Relaxed surfaces of CuAlHg2S4 (I-42m)

Miller indices refer to the conventional cell with roughly a = 5.5 Å, c = 11.6 Å. A slab's termination, or an adsorbate's site, needn't be the most stable one. Unless it was free, the lattice is the bulk crystal's, which may come from another functional.

A (001) slab (3 Al, 3 Cu, 6 Hg and 12 S atoms), relaxed in r2SCAN:
24
Lattice="5.5372 0 0 0 5.5372 0 0 0 31.2753" pbc="T T F"
Hg 0 2.769 8.266
S 3.844 1.225 8.618
S 1.693 4.312 8.618
Cu 0 0 9.81
Al 2.769 2.769 9.938
S 1.363 1.421 11.136
S 4.175 4.116 11.136
Hg 2.769 0 12.734
Hg 0 2.769 12.832
S 4.157 1.351 14.43
S 1.38 4.187 14.43
Al 0 0 15.638
Cu 2.769 2.769 15.638
S 1.38 1.351 16.845
S 4.157 4.187 16.845
Hg 0 2.769 18.443
Hg 2.769 0 18.541
S 4.175 1.421 20.139
S 1.363 4.116 20.139
Al 2.769 2.769 21.338
Cu 0 0 21.465
S 1.693 1.225 22.658
S 3.844 4.312 22.658
Hg 0 2.769 23.009

A (001) slab (3 Al, 3 Cu, 6 Hg and 12 S atoms), relaxed in r2SCAN with the first 8 atoms held:
24
Lattice="5.5372 0 0 0 5.5372 0 0 0 29.6275" pbc="T T F"
Hg 2.769 0 12.782
Hg 0 2.769 12.782
S 4.134 1.404 14.43
S 1.404 4.134 14.43
Cu 0 0 15.638
Al 2.769 2.769 15.638
S 1.404 1.404 16.846
S 4.134 4.134 16.846
Hg 2.769 0 6.858
Hg 0 2.769 6.858
S 4.179 1.358 8.732
S 1.358 4.179 8.732
Cu 2.769 2.769 9.833
Al 0 0 9.927
S 1.371 1.371 11.142
S 4.167 4.167 11.142
Hg 2.769 0 18.522
Hg 0 2.769 18.522
S 4.154 1.383 20.129
S 1.383 4.154 20.129
Al 0 0 21.389
Cu 2.769 2.769 21.469
S 1.374 1.374 22.455
S 4.164 4.164 22.455

A (101) slab (6 Al, 6 Cu, 12 Hg and 24 S atoms), relaxed in r2SCAN:
48
Lattice="5.5372 0 0 0 12.6948 0 0 0 29.0881" pbc="T T F"
S 0.827 4.511 7.546
S 3.962 10.918 7.663
Cu 0.058 12.221 8.13
Hg 2.652 3.633 8.665
Hg 5.262 9.078 8.743
S 1.744 0.665 8.792
S 4.183 6.868 8.812
Al 0.017 5.207 9.496
Al 2.839 11.524 9.53
S 1.502 9.832 10.328
S 4.274 3.474 10.384
Hg 0.1 1.253 10.616
Hg 2.833 7.663 10.812
S 1.393 5.626 11.289
S 4.184 11.976 11.332
Cu 2.778 3.909 12.117
Cu 0.046 10.286 12.093
S 1.33 2.221 12.73
S 4.162 8.591 12.805
Hg 2.777 0.195 13.264
Hg 0 6.485 13.26
S 4.185 4.414 13.883
S 1.44 10.776 13.872
Al 0.021 2.713 14.526
Al 2.79 9.083 14.562
S 4.209 1.021 15.216
S 1.417 7.382 15.205
Hg 2.769 5.311 15.828
Hg 0.008 11.602 15.824
S 1.393 3.205 16.283
S 4.099 9.576 16.358
Cu 2.815 1.511 16.995
Cu 0.009 7.888 16.971
S 4.162 6.17 17.8
S 1.416 12.516 17.757
Hg 0.065 4.134 18.277
Hg 2.868 10.544 18.472
S 1.506 8.322 18.704
S 4.27 1.964 18.76
Al 0.071 0.272 19.558
Al 2.786 6.589 19.592
Hg 2.493 2.719 20.345
S 1.414 4.929 20.277
S 4.513 11.132 20.296
Hg 5.42 8.163 20.423
Cu 2.826 12.27 20.958
S 1.194 0.879 21.425
S 3.595 7.285 21.542

A (110) slab (3 Al, 3 Cu, 6 Hg and 12 S atoms), relaxed in r2SCAN:
24
Lattice="6.9249 0 0 -2.4974 6.4589 0 0 0 25.8862" pbc="T T F"
S 3.114 2.611 6.968
Hg 3.902 0.593 7.738
S 0.007 2.299 8.737
Al 2.114 3.071 8.908
S 2.407 5.402 9.082
Cu 6.768 0.238 9.559
Hg 5.685 3.005 10.763
S 3.137 2.521 10.912
Hg 3.466 0.004 11.12
S -1.434 5.622 11.073
S -0.018 2.198 12.943
Cu 2.118 3.101 12.943
S 2.379 5.426 12.943
Al -2.46 6.388 12.943
Hg 3.466 0.004 14.766
S -1.434 5.622 14.813
S 3.137 2.521 14.974
Hg 5.685 3.005 15.124
Cu 6.768 0.238 16.327
S 2.407 5.402 16.804
Al 2.114 3.071 16.978
S 0.007 2.299 17.149
Hg 3.902 0.593 18.148
S 3.114 2.611 18.918

A (100) slab (4 Al, 4 Cu, 8 Hg and 16 S atoms), relaxed in r2SCAN:
32
Lattice="5.5372 0 0 0 11.4235 0 0 0 25.1758" pbc="T T F"
S 1.953 1.561 6.889
S 3.584 9.862 6.889
Al 2.769 0 8.247
Hg 0.154 1.863 8.306
Hg 5.383 9.561 8.306
Cu 2.769 5.712 9.589
S 1.093 4.398 9.76
S 4.444 7.025 9.76
S 4.056 1.144 9.858
S 1.481 10.28 9.858
Hg 2.721 3.021 11.112
Hg 2.816 8.403 11.112
Cu 0 0 11.27
Al 0 5.712 11.25
S 1.433 1.256 12.565
S 4.201 4.456 12.611
S 1.336 6.967 12.611
S 4.105 10.168 12.565
Al 2.769 0 13.926
Cu 2.769 5.712 13.905
Hg 5.489 2.691 14.064
Hg 0.048 8.732 14.064
S 1.287 4.568 15.318
S 4.25 6.856 15.318
S 3.861 1.314 15.416
S 1.676 10.11 15.416
Cu 0 0 15.587
Hg 2.923 3.849 16.87
Al 0 5.712 16.928
Hg 2.614 7.574 16.87
S 4.722 4.151 18.287
S 0.815 7.273 18.287
